Relaxed structures: Fm-3m Cu(111) on Fm-3m Cs2ZrCl6(111)

9 cells of Cu(111) on 1 of Cs2ZrCl6(111), with [01-1] along [10-1]; the film is strained by −3.6% and −3.6% in the plane and +2.2% along its normal. The learned potential PET-MAD placed the film on the substrate, for up to three pairs of terminations. DFT then relaxed up to 6 Å on each side of the interface, with the rest of the substrate held and the rest of the film rigid, and the same atoms of each slab alone.

The interface (Cl24Cs8Cu54Zr4), relaxed in r2SCAN+rVV10:
90
Lattice="7.2954 0 0 -3.6477 6.318 0 0 0 48" pbc="T T F"
Cl 1.757 1.02 6.939
Cl 5.531 1.021 6.942
Cl 3.645 4.29 6.936
Cs 0.005 4.214 6.99
Zr -0.002 0.004 8.332
Cl -0.002 2.005 9.799
Cl -1.916 5.317 9.794
Cl 1.91 5.316 9.794
Cs 3.65 2.111 9.899
Cs 0 0 12.882
Cl 3.648 0.086 12.942
Cl 1.898 3.116 12.942
Cl 5.397 3.116 12.942
Zr 3.648 2.106 14.371
Cl 1.898 1.096 15.8
Cl 5.397 1.096 15.8
Cl 3.648 4.127 15.8
Cs 0 4.212 15.86
Cs 3.648 2.106 18.838
Cl 0 2.192 18.899
Cl -1.75 5.222 18.899
Cl 1.75 5.222 18.899
Zr 0 4.212 20.328
Cs 0 0 21.817
Cl -1.75 3.202 21.756
Cl 1.75 3.202 21.756
Cl 0 6.232 21.756
Cs 0.015 4.221 24.739
Cl 1.749 1.009 24.776
Cl 5.579 1.011 24.777
Cl 3.666 4.326 24.778
Zr 0.017 0.011 26.25
Cs 3.665 2.116 27.425
Cl 0.019 2.044 27.647
Cl -1.87 5.314 27.65
Cl 1.903 5.311 27.644
Cu 0.094 1.47 30.667
Cu -1.123 3.569 30.729
Cu 1.311 3.569 30.729
Cu -2.333 5.673 30.667
Cu 0.094 5.678 30.73
Cu 2.52 5.673 30.677
Cu 2.528 1.466 30.767
Cu 4.954 1.466 30.765
Cu 3.741 3.566 30.765
Cu 0.092 0.062 32.767
Cu 2.521 0.057 32.817
Cu 4.958 0.058 32.818
Cu -1.119 2.168 32.816
Cu 1.303 2.168 32.817
Cu -2.337 4.278 32.816
Cu 0.092 4.274 32.812
Cu 2.522 4.278 32.818
Cu 3.74 2.168 32.856
Cu 1.306 0.762 34.907
Cu 3.741 0.76 34.923
Cu 6.176 0.762 34.908
Cu 0.094 2.87 34.916
Cu 2.522 2.871 34.923
Cu 4.96 2.872 34.923
Cu -1.122 4.975 34.915
Cu 1.309 4.975 34.916
Cu 3.741 4.979 34.907
Cu 0.109 1.457 37.018
Cu 2.541 1.457 37.018
Cu 4.973 1.457 37.018
Cu -1.107 3.563 37.018
Cu 1.325 3.563 37.018
Cu 3.757 3.563 37.018
Cu -2.323 5.669 37.018
Cu 0.109 5.669 37.018
Cu 2.541 5.669 37.018
Cu 0.113 0.045 39.095
Cu 2.545 0.045 39.095
Cu 4.977 0.045 39.095
Cu -1.103 2.151 39.095
Cu 1.329 2.151 39.095
Cu 3.761 2.151 39.095
Cu -2.318 4.257 39.095
Cu 0.113 4.257 39.095
Cu 2.545 4.257 39.095
Cu 1.33 0.747 41.177
Cu 3.761 0.747 41.177
Cu 6.193 0.747 41.177
Cu 0.114 2.853 41.177
Cu 2.545 2.853 41.177
Cu 4.977 2.853 41.177
Cu -1.102 4.959 41.177
Cu 1.33 4.959 41.177
Cu 3.761 4.959 41.177

The strained slab of Fm-3m Cu(111) alone (Cu54), relaxed in r2SCAN+rVV10:
54
Lattice="7.2954 0 0 -3.6477 6.318 0 0 0 24" pbc="T T F"
Cu 0.097 1.475 6.734
Cu 2.529 1.475 6.734
Cu 4.961 1.475 6.734
Cu -1.118 3.581 6.734
Cu 1.313 3.581 6.734
Cu 3.745 3.581 6.734
Cu -2.334 5.687 6.734
Cu 0.097 5.687 6.734
Cu 2.529 5.687 6.734
Cu 0.094 0.073 8.831
Cu 2.526 0.073 8.831
Cu 4.958 0.073 8.831
Cu -1.121 2.179 8.831
Cu 1.31 2.179 8.831
Cu 3.742 2.179 8.831
Cu -2.337 4.285 8.831
Cu 0.094 4.285 8.831
Cu 2.526 4.285 8.831
Cu 1.309 0.777 10.933
Cu 3.741 0.777 10.933
Cu 6.172 0.777 10.933
Cu 0.093 2.883 10.933
Cu 2.525 2.883 10.933
Cu 4.956 2.883 10.933
Cu -1.123 4.989 10.933
Cu 1.309 4.989 10.933
Cu 3.741 4.989 10.933
Cu 0.102 1.475 13.036
Cu 2.534 1.475 13.036
Cu 4.965 1.475 13.036
Cu -1.114 3.581 13.036
Cu 1.318 3.581 13.036
Cu 3.749 3.581 13.036
Cu -2.33 5.687 13.036
Cu 0.102 5.687 13.036
Cu 2.534 5.687 13.036
Cu 0.106 0.063 15.113
Cu 2.538 0.063 15.113
Cu 4.97 0.063 15.113
Cu -1.11 2.169 15.113
Cu 1.322 2.169 15.113
Cu 3.754 2.169 15.113
Cu -2.326 4.275 15.113
Cu 0.106 4.275 15.113
Cu 2.538 4.275 15.113
Cu 1.322 0.766 17.195
Cu 3.754 0.766 17.195
Cu 6.186 0.766 17.195
Cu 0.106 2.872 17.195
Cu 2.538 2.872 17.195
Cu 4.97 2.872 17.195
Cu -1.11 4.978 17.195
Cu 1.322 4.978 17.195
Cu 3.754 4.978 17.195
